Relaxed structures: MgTe/MgSe0.25Te0.75 on MgSe0.25Te0.75(001)

Each layer is strained to the substrate's lattice, and an alloy is one quasirandom cell.

Bulk MgTe, strained in its (001) plane (MgTe), relaxed in r2SCAN+rVV10:
{"group": "C2", "cell": {"a": 6.323, "b": 6.323, "c": 4.573, "beta": 133.73}, "sites": [["Mg", "2b", 0, 0.8749, 0.5], ["Te", "2a", 0, 0.1251, 0]]}

Bulk MgSe0.25Te0.75, strained in its (001) plane (16 Mg, 4 Se and 12 Te atoms), relaxed in r2SCAN+rVV10:
32
Lattice="8.9421 0 0 0 8.9421 0 0 0 12.6116" pbc="T T T"
Mg 0.013 4.335 0.699
Mg 4.456 4.338 0.709
Mg 0.123 0.132 0.779
Mg 4.346 0.139 0.817
Se 2.213 0.076 2.326
Te 6.725 0.057 2.3
Te 2.222 4.427 2.348
Te 6.718 4.421 2.332
Mg 2.221 6.841 3.768
Mg 2.104 2.136 3.92
Mg 6.719 6.729 3.898
Mg 6.831 2.221 4.022
Se 0.024 2.219 5.484
Te 4.444 2.219 5.452
Te 0.035 6.719 5.503
Te 4.436 6.722 5.477
Mg 8.923 0.13 7.016
Mg 0.018 4.335 7.006
Mg 4.451 0.022 7.12
Mg 4.478 4.446 7.096
Te 2.19 0.056 8.705
Te 6.719 0.072 8.71
Te 2.222 4.384 8.699
Te 6.742 4.404 8.724
Mg 2.215 6.687 10.217
Mg 6.721 6.728 10.267
Mg 2.255 2.219 10.445
Mg 6.721 2.213 10.491
Se 0.036 2.209 11.841
Se 4.46 2.207 11.852
Te 0.02 6.726 11.886
Te 4.445 6.736 11.875

A superlattice of the two layers (48 Mg, 6 Se and 42 Te atoms), relaxed in r2SCAN:
96
Lattice="8.9421 0 0 0 8.9421 0 0 0 38.7453" pbc="T T T"
Mg 0.031 4.367 0.709
Mg 0.006 0.105 0.755
Mg 4.446 4.483 0.817
Mg 4.468 8.931 0.864
Te 6.74 0.011 2.448
Te 2.206 4.46 2.446
Te 6.74 4.46 2.393
Te 2.205 0.011 2.461
Mg 2.234 2.239 4.113
Mg 6.711 2.252 4.089
Mg 2.212 6.703 4.088
Mg 6.733 6.691 4.065
Te 4.479 2.239 5.746
Te 4.479 6.703 5.709
Te 8.937 2.239 5.757
Te 8.937 6.703 5.757
Mg 8.941 0.001 7.403
Mg 0 4.471 7.408
Mg 4.472 4.482 7.387
Mg 4.474 8.932 7.383
Te 2.241 -0.001 9.048
Te 6.702 -0.001 9.048
Te 2.241 4.472 9.049
Te 6.702 4.472 9.049
Mg 2.236 2.237 10.704
Mg 6.705 2.236 10.699
Mg 2.236 6.705 10.703
Mg 6.706 6.706 10.699
Te 4.474 2.242 12.355
Te 8.939 2.242 12.357
Te 4.474 6.701 12.351
Te 8.939 6.701 12.353
Mg 4.474 -0.001 13.993
Mg 4.486 4.473 14.015
Mg 8.927 4.474 14.022
Mg 8.939 8.94 13.999
Te 2.239 4.478 15.65
Te 2.239 8.937 15.638
Te 6.702 4.479 15.702
Te 6.702 8.937 15.651
Mg 2.239 2.233 17.281
Mg 6.701 2.211 17.324
Mg 2.251 6.711 17.302
Mg 6.689 6.735 17.346
Te 0.019 2.203 18.944
Te 0.02 6.741 18.949
Te 4.449 2.203 18.961
Te 4.448 6.744 19.006
Mg 0.006 4.474 20.535
Mg 0.122 0 20.65
Mg 4.46 4.453 20.582
Mg 4.345 0.026 20.7
Se 2.209 0.024 22.206
Te 6.728 0.021 22.176
Te 6.726 4.449 22.19
Te 2.211 4.453 22.208
Mg 2.221 6.824 23.687
Mg 2.115 2.126 23.761
Mg 6.715 6.713 23.787
Mg 6.829 2.227 23.857
Se 0.025 2.218 25.328
Te 4.448 2.22 25.303
Te 0.026 6.72 25.395
Te 4.441 6.719 25.372
Mg 8.94 0.141 26.888
Mg 0.012 4.327 26.867
Mg 4.47 0.032 26.989
Mg 4.464 4.437 26.969
Te 2.207 0.074 28.576
Te 6.732 0.071 28.579
Te 2.21 4.398 28.574
Te 6.735 4.395 28.58
Mg 2.224 6.707 30.093
Mg 6.716 6.715 30.117
Mg 2.238 2.236 30.322
Mg 6.706 2.217 30.349
Se 0.018 2.21 31.711
Se 4.453 2.211 31.717
Te 0.014 6.732 31.746
Te 4.455 6.735 31.747
Mg 0.008 4.343 33.169
Mg 4.461 4.335 33.193
Mg 0.11 0.131 33.266
Mg 4.357 0.144 33.295
Se 2.216 0.079 34.794
Te 6.721 0.073 34.791
Te 2.22 4.408 34.824
Te 6.72 4.401 34.809
Mg 2.225 6.837 36.218
Mg 6.713 6.716 36.336
Mg 2.12 2.12 36.418
Mg 6.827 2.226 36.531
Te 0.034 6.73 37.936
Te 4.436 6.729 37.92
Se 0.033 2.214 37.984
Te 4.442 2.215 37.972
